Relaxed point defects in Y2HfO5 (Pnma)

Each is one defect in a periodic cell, named by the atoms that it adds and removes. Nearby atoms may have rearranged, and its site needn't be the most stable one. Unless it was free, the lattice is the bulk crystal's, which may come from another functional.

One O vacancy (Hf16O79Y32, charge +2), relaxed in r2SCAN:
127
Lattice="7.4844 -7.4606 0 7.4844 7.4606 0 0 0 15.6962" pbc="T T T"
O 8.615 -0.965 0.038
O 8.614 2.827 0.037
O 11.901 -0.981 0.537
O 11.904 2.845 0.536
Hf 4.87 0.931 1.137
Hf 12.077 0.932 1.099
Hf 4.621 -2.733 1.209
Hf 4.62 4.596 1.207
Y 7.95 -6.529 1.334
Y 8.143 -2.764 1.415
Y 8.263 0.932 1.429
Y 8.143 4.627 1.413
O 4.118 -0.769 1.773
O 4.109 2.632 1.762
O 10.414 -2.593 2.393
O 10.455 0.931 2.378
O 10.416 4.455 2.393
O 6.024 -2.905 2.64
O 6.162 0.934 2.639
O 13.454 0.933 2.593
O 6.023 4.766 2.64
O 8.298 -4.755 2.751
O 8.192 -0.931 2.786
O 8.194 2.794 2.786
O 8.298 6.619 2.751
Y 10.226 -4.433 3.74
Y 2.742 -1.165 3.742
Y 10.146 -0.896 3.819
Y 10.147 2.759 3.819
Y 6.405 -0.934 4.027
Y 6.409 2.799 4.032
Y 6.474 -4.673 4.075
Y 13.956 -0.924 4.073
O 4.476 -0.988 5.042
O 11.992 -0.95 5.017
O 11.993 2.814 5.018
O 4.477 2.851 5.039
O 9.642 -2.763 5.099
O 2.298 0.93 5.068
O 9.639 4.625 5.098
O 9.712 0.931 5.205
O 6.777 -6.53 5.409
O 6.791 -2.782 5.397
O 6.747 0.931 5.437
O 6.79 4.649 5.398
Y 4.409 0.932 6.378
Y 11.907 0.932 6.413
Y 4.662 -2.8 6.538
Y 12.144 -2.797 6.536
Hf 0.976 0.933 6.639
Hf 8.443 -2.795 6.694
Hf 8.385 0.932 6.746
Hf 8.443 4.658 6.695
O 8.155 -4.664 7.257
O 8.16 6.529 7.261
O 8.192 -0.947 7.363
O 8.188 2.811 7.359
O 4.824 -4.734 7.789
O 10.205 -2.816 7.844
O 4.839 -0.854 7.794
O 12.307 -0.864 7.789
O 4.84 2.719 7.793
O 10.206 4.678 7.844
O 2.659 0.935 7.854
O 10.137 0.934 7.887
O 6.674 -2.799 8.229
O 6.675 4.664 8.231
O 6.919 -6.528 8.438
O 6.912 0.932 8.461
Hf 6.56 -4.664 8.943
Hf 6.559 6.528 8.943
Hf 6.562 -0.94 8.961
Hf 6.561 2.804 8.96
Y 3.035 -0.925 9.2
Y 10.5 -0.937 9.184
Y 3.038 2.791 9.201
Y 10.503 2.801 9.187
O 8.219 -4.604 10.206
O 8.219 6.472 10.206
O 8.208 -0.973 10.264
O 8.207 2.838 10.264
O 5.283 -4.657 10.512
O 5.269 -0.942 10.519
O 12.77 -0.94 10.513
O 5.266 2.806 10.517
O 3.029 -2.792 10.627
O 10.513 -2.801 10.627
O 2.992 0.932 10.646
O 10.502 0.931 10.617
Y 0.985 0.932 11.494
Y 8.56 -2.802 11.58
Y 8.561 0.932 11.552
Y 8.559 4.666 11.578
Y 4.797 -2.768 11.894
Y 4.793 0.932 11.902
Y 12.26 0.931 11.89
Y 4.796 4.633 11.894
O 6.796 0.933 12.831
O 6.73 -6.528 12.87
O 6.768 -2.794 12.874
O 6.768 4.656 12.872
O 8.967 -4.722 12.969
O 1.477 -0.879 12.97
O 9.043 -0.976 13.051
O 9.043 2.84 13.05
O 11.961 -0.976 13.287
O 4.423 -0.868 13.331
O 4.425 2.73 13.334
O 11.961 2.841 13.287
Y 6.908 -0.936 14.185
Y 6.906 2.8 14.185
Y 6.651 -4.651 14.252
Y 6.653 6.514 14.25
Hf 10.181 -4.741 14.498
Hf 2.695 -0.859 14.496
Hf 10.357 -0.999 14.612
Hf 10.356 2.863 14.612
O 10.595 0.932 15.09
O 10.662 -2.965 15.192
O 3.177 -2.632 15.195
O 3.205 0.929 15.347
O 6.383 0.93 15.581
O 13.781 0.931 15.579
O 8.446 -4.665 15.674
O 6.261 -2.543 15.66
O 0.962 -0.932 15.674
O 6.26 4.408 15.659

One Y vacancy (Hf16O80Y31, charge -3), loosely relaxed in r2SCAN:
127
Lattice="7.4844 -7.4606 0 7.4844 7.4606 0 0 0 15.6962" pbc="T T T"
O 13.922 0.932 0.01
O 8.615 -4.713 0.118
O 8.55 -0.963 0.056
O 1.132 -0.884 0.118
O 8.549 2.829 0.056
O 4.461 -0.946 0.544
O 4.462 2.81 0.543
O 11.867 -0.911 0.57
O 11.868 2.775 0.567
Hf 4.705 -2.821 1.111
Hf 4.68 0.932 1.1
Hf 4.704 4.685 1.112
Hf 12.194 0.932 1.152
Y 8.2 -2.808 1.394
Y 8.243 0.932 1.36
Y 8.199 4.675 1.395
Y 8.169 -6.53 1.45
O 3.059 -2.79 2.422
O 10.544 -2.807 2.424
O 3.049 0.932 2.407
O 10.528 0.932 2.449
O 5.98 0.933 2.645
O 6.007 -2.809 2.655
O 13.467 0.933 2.712
O 6.006 4.671 2.656
O 8.219 -0.923 2.802
O 8.219 2.787 2.8
O 8.214 -4.661 2.852
O 8.212 6.525 2.854
Y 10.185 -4.642 3.777
Y 2.7 -0.956 3.778
Y 10.18 -0.952 3.77
Y 10.18 2.816 3.768
Y 6.436 -4.639 4.129
Y 13.92 -0.958 4.13
Y 6.419 -0.919 4.06
Y 6.419 2.784 4.059
O 9.589 -2.793 5.076
O 11.949 -0.996 5.054
O 4.467 -0.949 5.066
O 4.468 2.812 5.066
O 11.949 2.859 5.052
O 9.587 4.655 5.075
O 2.208 0.932 5.177
O 9.721 0.933 5.211
O 6.683 -6.528 5.445
O 6.751 -2.734 5.405
O 6.779 0.933 5.405
O 6.75 4.599 5.405
Y 11.855 0.933 6.412
Y 4.345 0.932 6.477
Y 4.662 -2.778 6.612
Y 4.661 4.641 6.613
Hf 8.359 -6.528 6.71
Hf 8.45 -2.778 6.687
Hf 8.375 0.932 6.742
Hf 8.45 4.643 6.688
O 7.996 -4.632 7.144
O 7.996 6.497 7.143
O 8.111 -0.941 7.324
O 8.108 2.805 7.322
O 4.802 -4.772 7.803
O 10.17 -2.789 7.839
O 4.75 -0.829 7.842
O 12.286 -0.824 7.803
O 4.752 2.692 7.842
O 10.17 4.651 7.837
O 2.545 0.931 7.882
O 10.093 0.934 7.916
O 6.523 -2.771 8.186
O 6.524 4.636 8.187
O 6.802 0.932 8.394
O 6.987 -6.528 8.512
Hf 6.593 -4.643 8.97
Hf 6.519 -0.933 8.986
Hf 6.519 2.798 8.986
Hf 6.593 6.508 8.97
Y 2.938 -0.891 9.346
Y 10.524 -0.922 9.252
Y 2.941 2.753 9.345
Y 10.525 2.787 9.253
O 8.25 -4.22 9.99
O 8.249 6.085 9.989
O 8.205 -0.91 10.218
O 8.203 2.771 10.219
O 5.307 -4.645 10.512
O 12.795 -0.95 10.514
O 5.283 -0.976 10.557
O 3.087 0.931 10.564
O 5.282 2.84 10.557
O 3.048 -2.862 10.656
O 10.531 -2.734 10.654
O 10.539 0.931 10.675
Y 8.556 -2.768 11.628
Y 8.541 0.932 11.611
Y 8.555 4.632 11.625
Y 4.795 -2.81 11.941
Y 12.444 0.932 11.891
Y 4.794 4.674 11.941
Y 4.687 0.932 11.962
O 6.743 -2.771 12.872
O 6.721 0.932 12.851
O 6.743 4.637 12.872
O 6.784 -6.528 12.989
O 8.969 -0.869 13.053
O 8.97 2.733 13.052
O 9.022 -4.308 13.162
O 1.538 -1.289 13.161
O 4.489 -0.964 13.309
O 11.921 -0.916 13.274
O 4.489 2.828 13.309
O 11.92 2.78 13.274
Y 6.937 -4.701 14.206
Y 6.937 6.566 14.207
Y 6.776 -0.936 14.27
Y 6.774 2.8 14.269
Hf 10.323 -4.626 14.584
Hf 2.839 -0.97 14.584
Hf 10.309 -0.924 14.567
Hf 10.309 2.786 14.567
O 3.168 0.933 15.077
O 3.1 -2.825 15.232
O 10.584 -2.772 15.233
O 10.485 0.931 15.229
O 6.437 -2.844 15.636
O 6.437 0.933 15.631
O 6.436 4.709 15.635

One Y vacancy (Hf16O80Y31, charge -2, atomic moments summing to 0.8 μB), loosely relaxed in r2SCAN:
127
Lattice="7.4844 -7.4606 0 7.4844 7.4606 0 0 0 15.6962" pbc="T T T"
O 8.596 -4.65 0.134
O 1.114 -0.947 0.134
O 8.573 -0.939 0.059
O 8.574 2.804 0.058
O 4.43 -0.938 0.544
O 11.952 -0.923 0.512
O 4.433 2.803 0.543
O 11.955 2.787 0.51
Hf 4.692 -2.809 1.114
Hf 4.658 0.932 1.117
Hf 12.167 0.932 1.117
Hf 4.693 4.674 1.115
Y 8.239 -6.528 1.406
Y 8.201 -2.776 1.425
Y 8.225 0.933 1.365
Y 8.2 4.639 1.425
O 3.055 -2.817 2.418
O 10.54 -2.781 2.418
O 3.007 0.932 2.402
O 10.569 0.933 2.433
O 13.526 0.934 2.595
O 6.006 -2.797 2.651
O 5.941 0.932 2.666
O 6.007 4.66 2.651
O 8.228 -4.657 2.845
O 8.223 -0.895 2.815
O 8.224 2.76 2.815
O 8.227 6.521 2.845
Y 10.183 -4.637 3.79
Y 2.699 -0.96 3.79
Y 10.181 -0.951 3.797
Y 10.181 2.815 3.797
Y 6.442 -4.636 4.1
Y 13.927 -0.96 4.102
Y 6.416 -0.918 4.072
Y 6.416 2.783 4.071
O 9.595 -2.786 5.08
O 4.468 -0.956 5.073
O 11.961 -0.979 5.056
O 4.468 2.819 5.074
O 11.961 2.842 5.056
O 9.594 4.65 5.08
O 2.218 0.932 5.177
O 9.728 0.932 5.214
O 6.694 -6.527 5.414
O 6.757 -2.748 5.392
O 6.774 0.933 5.415
O 6.756 4.612 5.392
Y 11.868 0.933 6.433
Y 4.351 0.932 6.476
Y 4.658 -2.78 6.612
Y 4.658 4.644 6.611
Hf 8.359 -6.528 6.703
Hf 8.439 -2.782 6.687
Hf 8.373 0.933 6.745
Hf 8.439 4.646 6.687
O 8.013 -4.636 7.161
O 8.009 6.501 7.157
O 8.12 -0.941 7.328
O 8.12 2.805 7.328
O 4.795 -4.764 7.819
O 10.167 -2.789 7.835
O 4.75 -0.832 7.845
O 12.279 -0.832 7.818
O 4.75 2.696 7.845
O 10.167 4.653 7.835
O 2.549 0.931 7.876
O 10.087 0.933 7.921
O 6.535 -2.774 8.181
O 6.534 4.638 8.181
O 6.803 0.932 8.392
O 6.974 -6.528 8.502
Hf 6.595 -4.641 8.972
Hf 6.517 -0.938 8.977
Hf 6.517 2.802 8.977
Hf 6.595 6.506 8.971
Y 10.496 -0.93 9.233
Y 10.496 2.793 9.233
Y 2.927 -0.889 9.33
Y 2.926 2.752 9.329
O 8.241 -4.233 10.012
O 8.242 6.096 10.009
O 8.207 -0.906 10.213
O 8.207 2.769 10.213
O 5.335 -4.673 10.54
O 12.821 -0.923 10.54
O 5.286 -0.969 10.554
O 3.074 0.932 10.558
O 5.286 2.832 10.555
O 3.045 -2.863 10.651
O 10.53 -2.733 10.651
O 10.536 0.931 10.692
Y 8.547 -2.76 11.614
Y 8.525 0.931 11.603
Y 8.548 4.624 11.613
Y 4.8 -2.803 11.922
Y 4.693 0.933 11.933
Y 12.376 0.932 11.882
Y 4.8 4.668 11.921
O 6.738 -2.733 12.881
O 6.721 0.933 12.855
O 6.739 4.597 12.881
O 8.974 -0.863 13.051
O 8.976 2.724 13.05
O 6.793 -6.528 13.167
O 8.976 -4.298 13.184
O 1.493 -1.295 13.182
O 11.92 -0.916 13.25
O 11.923 2.78 13.25
O 4.459 -0.94 13.302
O 4.459 2.806 13.304
Y 6.943 -4.542 14.283
Y 6.789 -0.902 14.272
Y 6.789 2.765 14.274
Y 6.945 6.407 14.281
Hf 10.314 -4.627 14.584
Hf 2.831 -0.969 14.583
Hf 10.319 -0.92 14.556
Hf 10.321 2.783 14.555
O 3.057 0.933 15.145
O 3.115 -2.83 15.212
O 10.596 -2.767 15.216
O 10.527 0.932 15.227
O 13.929 0.931 15.532
O 6.444 -2.771 15.646
O 6.419 0.932 15.646
O 6.445 4.638 15.646

One Hf vacancy (Hf15O80Y32, charge -4), loosely relaxed in r2SCAN:
127
Lattice="7.4844 -7.4606 0 7.4844 7.4606 0 0 0 15.6962" pbc="T T T"
O 8.57 -0.913 0.046
O 8.569 2.775 0.046
O 8.562 -4.656 0.064
O 1.079 -0.942 0.064
O 4.416 -0.939 0.538
O 11.963 -0.937 0.476
O 4.417 2.802 0.537
O 11.965 2.801 0.472
Hf 4.673 0.932 1.146
Hf 12.159 0.933 1.1
Hf 4.673 -2.802 1.154
Hf 12.157 -2.796 1.154
Y 8.205 -6.53 1.409
Y 8.192 -2.799 1.432
Y 8.166 0.931 1.423
Y 8.193 4.662 1.432
O 2.979 0.931 2.297
O 3.023 -2.854 2.387
O 10.507 -2.745 2.387
O 10.529 0.931 2.395
O 13.487 0.933 2.592
O 5.998 -2.787 2.652
O 5.975 0.932 2.674
O 5.998 4.65 2.653
O 8.211 -4.663 2.809
O 8.201 -0.933 2.807
O 8.202 2.796 2.806
O 8.21 6.526 2.81
Y 10.161 -4.737 3.846
Y 2.675 -0.862 3.849
Y 10.152 -0.936 3.821
Y 10.155 2.798 3.818
Y 6.428 -4.739 4.119
Y 13.914 -0.856 4.121
Y 6.484 -0.966 4.181
Y 6.484 2.831 4.181
O 4.524 -1.037 5.002
O 11.921 -0.945 5.039
O 2.563 0.931 5.026
O 11.921 2.809 5.04
O 4.524 2.9 5.002
O 9.545 0.932 5.078
O 9.678 -2.852 5.191
O 9.68 4.712 5.191
O 14.026 0.934 5.329
O 6.762 -2.911 5.456
O 6.7 0.933 5.46
O 6.764 4.776 5.456
Y 4.421 -2.818 6.445
Y 11.902 -2.778 6.443
Y 4.352 0.933 6.386
Y 12.234 0.932 6.601
Hf 8.428 0.932 6.733
Hf 8.381 -2.912 6.776
Hf 8.383 4.778 6.777
O 8.053 -0.969 7.169
O 8.054 2.833 7.167
O 8.315 -4.673 7.663
O 8.316 6.538 7.663
O 4.821 -4.56 7.797
O 4.819 -0.984 7.793
O 12.306 -1.038 7.796
O 4.821 2.852 7.793
O 10.133 -2.714 7.887
O 10.14 0.931 7.905
O 10.135 4.577 7.887
O 2.943 0.932 7.966
O 6.798 -2.801 8.384
O 6.914 0.932 8.442
O 13.83 0.932 8.354
O 6.804 4.666 8.388
Hf 6.617 -4.697 8.933
Hf 6.518 -0.94 8.92
Hf 6.518 2.804 8.92
Hf 6.618 6.561 8.933
Y 10.193 -4.734 9.02
Y 2.708 -0.863 9.02
Y 10.568 -0.96 9.259
Y 10.568 2.822 9.259
O 8.288 -0.966 10.192
O 8.29 2.826 10.191
O 8.118 -4.721 10.378
O 8.118 6.585 10.379
O 5.239 -4.637 10.513
O 12.725 -0.959 10.514
O 5.464 -0.912 10.615
O 5.466 2.776 10.617
O 10.489 -2.853 10.659
O 3.005 -2.745 10.658
O 2.984 0.931 10.686
O 10.493 0.93 10.691
Y 8.484 0.932 11.497
Y 8.537 -2.79 11.596
Y 8.537 4.652 11.594
Y 1.094 0.932 11.714
Y 4.815 -2.769 11.861
Y 4.808 0.933 11.856
Y 12.317 0.932 11.87
Y 4.815 4.632 11.862
O 6.749 -6.529 12.918
O 6.759 -2.799 12.894
O 6.773 0.931 12.887
O 6.76 4.663 12.894
O 8.976 -0.938 13.018
O 8.977 2.801 13.017
O 8.982 -4.64 13.073
O 1.495 -0.956 13.073
O 4.455 -0.936 13.283
O 11.936 -0.941 13.259
O 4.456 2.799 13.284
O 11.936 2.804 13.258
Y 6.752 -4.648 14.32
Y 6.789 -0.928 14.283
Y 6.788 2.791 14.282
Y 6.754 6.512 14.32
Hf 10.303 -0.932 14.538
Hf 10.304 2.795 14.537
Hf 2.826 -0.944 14.576
Hf 2.827 2.807 14.576
O 3.087 0.931 15.125
O 10.584 0.932 15.134
O 3.073 -2.813 15.162
O 10.558 -2.785 15.162
O 6.428 -2.777 15.642
O 6.412 0.931 15.639
O 13.915 0.932 15.621
O 6.428 4.64 15.642

One Hf vacancy (Hf15O80Y32, charge -3, atomic moments summing to 0.8 μB), loosely relaxed in r2SCAN:
127
Lattice="7.4844 -7.4606 0 7.4844 7.4606 0 0 0 15.6962" pbc="T T T"
O 8.57 -0.912 0.046
O 8.57 2.775 0.046
O 8.562 -4.658 0.06
O 1.078 -0.94 0.061
O 4.417 -0.937 0.537
O 11.956 -0.939 0.482
O 4.419 2.8 0.536
O 11.958 2.802 0.479
Hf 12.161 0.932 1.099
Hf 4.678 -2.8 1.153
Hf 4.677 0.932 1.15
Hf 4.678 4.664 1.154
Y 8.201 -6.529 1.404
Y 8.195 -2.805 1.421
Y 8.171 0.932 1.419
Y 8.195 4.667 1.421
O 2.992 0.931 2.326
O 3.032 -2.839 2.402
O 10.516 -2.759 2.401
O 10.536 0.932 2.403
O 13.491 0.934 2.588
O 6.006 -2.786 2.653
O 5.989 0.933 2.674
O 6.006 4.647 2.654
O 8.223 -4.667 2.814
O 8.22 -0.94 2.801
O 8.221 2.803 2.802
O 8.221 6.529 2.814
Y 10.172 -4.721 3.84
Y 2.686 -0.877 3.842
Y 10.166 -0.93 3.815
Y 10.168 2.794 3.816
Y 6.428 -4.745 4.112
Y 13.912 -0.85 4.112
Y 6.504 -0.977 4.159
Y 6.506 2.842 4.16
O 4.544 -1.037 5.007
O 4.545 2.901 5.007
O 11.923 -0.951 5.055
O 2.601 0.932 5.063
O 9.549 0.932 5.079
O 11.924 2.815 5.056
O 9.689 -2.86 5.2
O 9.691 4.722 5.201
O 6.557 -6.528 5.328
O 6.769 -2.917 5.452
O 6.698 0.932 5.45
O 6.771 4.785 5.452
Y 4.425 0.932 6.297
Y 4.432 -2.819 6.448
Y 11.915 -2.777 6.447
Y 12.238 0.932 6.596
Hf 8.432 0.932 6.73
Hf 8.381 -2.906 6.766
Hf 8.383 4.771 6.766
O 8.045 -0.971 7.156
O 8.044 2.836 7.154
O 8.344 -4.67 7.686
O 8.345 6.534 7.687
O 4.818 -4.569 7.802
O 12.302 -1.029 7.802
O 4.76 -0.904 7.833
O 4.759 2.769 7.833
O 10.138 -2.698 7.89
O 2.81 0.932 7.854
O 10.144 0.933 7.9
O 10.139 4.562 7.89
O 6.764 -2.797 8.353
O 13.847 0.932 8.373
O 6.768 4.66 8.355
O 6.934 0.932 8.45
Hf 6.606 -4.693 8.944
Hf 6.518 -0.933 8.929
Hf 6.519 2.797 8.929
Hf 6.607 6.557 8.944
Y 10.172 -4.647 9.065
Y 2.689 -0.95 9.066
Y 10.568 -0.943 9.265
Y 10.569 2.806 9.266
O 8.273 -0.973 10.192
O 8.274 2.836 10.192
O 8.119 -4.694 10.385
O 8.12 6.558 10.385
O 5.229 -4.628 10.508
O 12.714 -0.97 10.509
O 10.477 -2.867 10.644
O 2.993 -2.731 10.645
O 5.455 -0.925 10.615
O 2.987 0.931 10.576
O 5.457 2.788 10.616
O 10.492 0.931 10.688
Y 8.481 0.932 11.506
Y 8.53 -2.776 11.627
Y 8.53 4.639 11.627
Y 1.093 0.932 11.698
Y 4.809 0.931 11.838
Y 4.805 -2.768 11.875
Y 12.314 0.931 11.877
Y 4.805 4.631 11.875
O 6.755 -6.528 12.899
O 6.748 -2.798 12.899
O 6.76 0.932 12.878
O 6.748 4.661 12.899
O 8.977 -0.928 13.019
O 8.979 2.791 13.018
O 8.995 -4.651 13.061
O 1.508 -0.945 13.062
O 4.447 -0.922 13.274
O 11.936 -0.938 13.258
O 4.448 2.785 13.275
O 11.937 2.8 13.258
Y 6.757 -4.65 14.323
Y 6.783 -0.925 14.291
Y 6.783 2.788 14.293
Y 6.759 6.513 14.321
Hf 10.302 -0.932 14.546
Hf 10.303 2.795 14.545
Hf 2.826 -0.941 14.583
Hf 2.827 2.804 14.583
O 3.077 0.931 15.147
O 10.586 0.932 15.14
O 3.073 -2.811 15.164
O 10.558 -2.786 15.165
O 6.425 -2.777 15.642
O 6.411 0.93 15.64
O 13.909 0.931 15.613
O 6.425 4.642 15.642

One interstitial O atom (Hf16O81Y32, charge -2), loosely relaxed in r2SCAN:
129
Lattice="7.4844 -7.4606 0 7.4844 7.4606 0 0 0 15.6962" pbc="T T T"
O 1.102 -0.932 0.047
O 8.519 -0.933 0.036
O 8.592 -4.708 0.064
O 8.592 2.845 0.063
O 4.441 -0.932 0.566
O 11.879 2.721 0.582
O 4.391 2.875 0.584
Hf 4.705 -2.844 1.101
Hf 4.705 0.98 1.1
Hf 12.178 -2.626 1.168
Hf 12.179 0.762 1.166
Y 8.293 -2.795 1.373
Y 8.293 0.931 1.37
Y 8.171 -6.481 1.455
Y 8.171 4.617 1.455
O 10.43 -2.886 2.349
O 10.43 1.024 2.348
O 3.025 -2.789 2.379
O 12.137 -0.932 2.426
O 3.025 0.925 2.38
O 13.573 1.186 2.617
O 6.089 4.411 2.618
O 5.986 -2.797 2.658
O 5.987 0.933 2.658
O 8.274 -4.629 2.846
O 8.277 -0.931 2.806
O 8.274 2.765 2.845
O 8.173 6.527 2.815
Y 10.24 -4.649 3.728
Y 2.678 -0.932 3.721
Y 10.307 -0.932 3.699
Y 10.24 2.786 3.728
Y 13.756 -0.932 3.924
Y 6.454 -0.932 4.016
Y 6.479 -4.624 4.072
Y 6.479 2.761 4.072
O 4.471 -0.932 4.994
O 4.512 2.772 5.051
O 11.998 2.825 5.052
O 9.773 -2.822 5.176
O 11.945 -0.932 5.198
O 2.254 0.917 5.172
O 9.773 0.959 5.175
O 9.738 4.68 5.173
O 6.758 -6.543 5.407
O 6.759 4.679 5.409
O 6.802 -2.703 5.456
O 6.804 0.841 5.456
Y 4.426 -2.777 6.414
Y 4.427 0.914 6.412
Y 11.997 -2.806 6.475
Y 12 0.942 6.475
Hf 8.396 -6.537 6.668
Hf 8.461 -2.791 6.691
Hf 8.463 0.926 6.69
Hf 8.397 4.673 6.67
O 8.115 -4.662 7.239
O 8.119 2.797 7.242
O 8.167 6.529 7.322
O 8.408 -0.932 7.437
O 4.849 -4.587 7.794
O 4.829 -0.932 7.79
O 4.85 2.723 7.793
O 10.189 -2.895 7.886
O 12.26 -0.933 7.882
O 2.654 0.936 7.893
O 10.191 1.029 7.888
O 10.138 4.661 7.893
O 6.769 -6.519 8.328
O 6.773 4.653 8.332
O 6.903 -2.77 8.406
O 6.903 0.905 8.405
Hf 6.568 6.527 8.947
Hf 6.579 -4.644 8.954
Hf 6.536 -0.933 9.011
Hf 6.58 2.78 8.955
Y 10.314 -0.934 9.111
Y 3.004 -0.934 9.239
Y 3.078 2.776 9.252
Y 10.561 2.823 9.252
O 8.259 6.53 10.226
O 8.207 -4.696 10.26
O 8.184 -0.932 10.29
O 8.207 2.829 10.261
O 5.254 -4.648 10.486
O 5.241 -0.93 10.529
O 5.253 2.781 10.487
O 10.491 -2.777 10.618
O 12.917 -0.93 10.572
O 10.49 0.912 10.617
O 3.022 -2.792 10.672
O 3.021 0.928 10.67
Y 8.547 -2.813 11.63
Y 1.065 0.911 11.648
Y 8.548 0.948 11.63
Y 8.548 4.686 11.647
Y 12.305 0.897 11.852
Y 4.823 4.701 11.852
Y 4.78 -2.816 11.976
Y 4.776 0.953 11.98
O 6.756 -6.569 12.901
O 6.748 -2.836 12.864
O 6.748 0.973 12.862
O 6.757 4.707 12.903
O 1.618 -0.932 12.995
O 8.885 -0.933 13.028
O 11.725 -0.932 13.049
O 9.016 -4.655 13.055
O 9.015 2.794 13.056
O 4.516 -0.934 13.301
O 11.948 2.723 13.281
O 4.464 2.878 13.281
Y 6.803 -4.699 14.307
Y 6.763 -0.931 14.299
Y 6.805 2.833 14.307
Y 6.689 6.529 14.413
Hf 10.273 -0.932 14.51
Hf 2.83 -0.932 14.599
Hf 2.861 2.837 14.617
Hf 10.345 2.759 14.616
O 3.197 -2.814 15.083
O 3.199 0.95 15.079
O 10.442 -2.748 15.268
O 10.442 0.883 15.266
O 6.422 -2.839 15.612
O 6.42 0.976 15.613
O 12.153 -0.933 15.66
O 13.94 0.96 15.671
O 6.456 4.635 15.67

One interstitial O atom (Hf16O81Y32, charge -1, atomic moments summing to 0.9 μB), loosely relaxed in r2SCAN:
129
Lattice="7.4844 -7.4606 0 7.4844 7.4606 0 0 0 15.6962" pbc="T T T"
O 1.097 -0.934 0.036
O 8.521 -0.931 0.036
O 8.589 -4.696 0.058
O 8.59 2.833 0.057
O 4.431 -0.931 0.576
O 11.886 2.726 0.563
O 4.398 2.875 0.57
Hf 4.704 -2.837 1.103
Hf 12.173 -2.653 1.124
Hf 12.152 0.789 1.108
Hf 4.704 0.975 1.102
Y 8.205 -6.502 1.418
Y 8.27 -2.789 1.365
Y 8.268 0.931 1.368
Y 8.191 4.627 1.429
O 10.471 -2.854 2.359
O 3.027 -2.795 2.384
O 3.026 0.933 2.384
O 10.461 1.005 2.35
O 12.226 -0.914 2.496
O 13.534 1.175 2.61
O 6.062 4.423 2.616
O 5.994 -2.801 2.658
O 5.994 0.934 2.655
O 8.254 -4.649 2.83
O 8.285 -0.931 2.812
O 8.262 2.776 2.836
O 8.181 6.529 2.808
Y 10.231 -4.652 3.747
Y 2.692 -0.932 3.726
Y 10.308 -0.92 3.736
Y 10.233 2.79 3.744
Y 13.825 -0.955 4.018
Y 6.454 -0.93 4.022
Y 6.481 -4.601 4.113
Y 6.48 2.741 4.098
O 4.474 -0.932 4.998
O 4.51 2.775 5.048
O 11.998 2.82 5.051
O 9.757 -2.812 5.169
O 11.96 -0.936 5.221
O 2.256 0.925 5.171
O 9.76 0.951 5.17
O 9.741 4.674 5.174
O 6.771 -6.545 5.391
O 6.772 4.67 5.401
O 6.797 -2.707 5.455
O 6.799 0.845 5.454
Y 4.423 -2.773 6.431
Y 4.425 0.91 6.428
Y 12.001 -2.812 6.503
Y 12.006 0.943 6.503
Hf 8.406 -6.533 6.678
Hf 8.459 -2.789 6.702
Hf 8.461 0.925 6.701
Hf 8.408 4.666 6.684
O 8.099 -4.661 7.23
O 8.106 2.794 7.239
O 8.155 6.528 7.31
O 8.405 -0.932 7.44
O 4.845 -4.584 7.794
O 4.826 -0.932 7.792
O 4.846 2.718 7.794
O 10.184 -2.9 7.887
O 12.25 -0.936 7.891
O 2.646 0.934 7.894
O 10.188 1.031 7.888
O 10.132 4.663 7.896
O 6.747 -6.521 8.309
O 6.754 4.654 8.315
O 6.898 -2.772 8.402
O 6.897 0.906 8.402
Hf 6.567 6.526 8.949
Hf 6.578 -4.646 8.951
Hf 6.537 -0.934 9.009
Hf 6.58 2.781 8.953
Y 10.315 -0.934 9.119
Y 3.011 -0.933 9.248
Y 3.08 2.771 9.258
Y 10.564 2.825 9.257
O 8.257 6.532 10.217
O 8.21 -4.701 10.25
O 8.179 -0.931 10.291
O 8.211 2.83 10.252
O 5.255 -4.652 10.487
O 5.24 -0.929 10.525
O 5.255 2.781 10.487
O 10.489 -2.776 10.618
O 12.922 -0.929 10.577
O 10.489 0.91 10.617
O 3.021 -2.792 10.67
O 3.021 0.928 10.669
Y 8.54 -2.814 11.614
Y 1.064 0.905 11.642
Y 8.545 0.948 11.62
Y 8.545 4.692 11.635
Y 4.822 4.698 11.845
Y 12.301 0.899 11.852
Y 4.784 -2.809 11.962
Y 4.779 0.946 11.968
O 6.755 -6.569 12.906
O 6.751 -2.835 12.865
O 6.751 0.972 12.863
O 6.756 4.708 12.905
O 9.01 -4.658 13.046
O 1.624 -0.933 12.988
O 8.894 -0.936 13.023
O 9.009 2.801 13.044
O 11.761 -0.935 13.076
O 4.519 -0.933 13.306
O 11.95 2.735 13.277
O 4.466 2.868 13.279
Y 6.807 -4.692 14.299
Y 6.769 -0.93 14.279
Y 6.809 2.827 14.296
Y 6.673 6.528 14.395
Hf 10.271 -0.933 14.501
Hf 2.835 -0.931 14.588
Hf 2.851 2.832 14.597
Hf 10.335 2.765 14.594
O 3.177 -2.814 15.103
O 3.174 0.951 15.106
O 10.452 0.89 15.244
O 10.45 -2.754 15.252
O 6.421 -2.828 15.617
O 6.418 0.968 15.615
O 12.134 -0.935 15.689
O 13.936 0.963 15.676
O 6.453 4.633 15.67
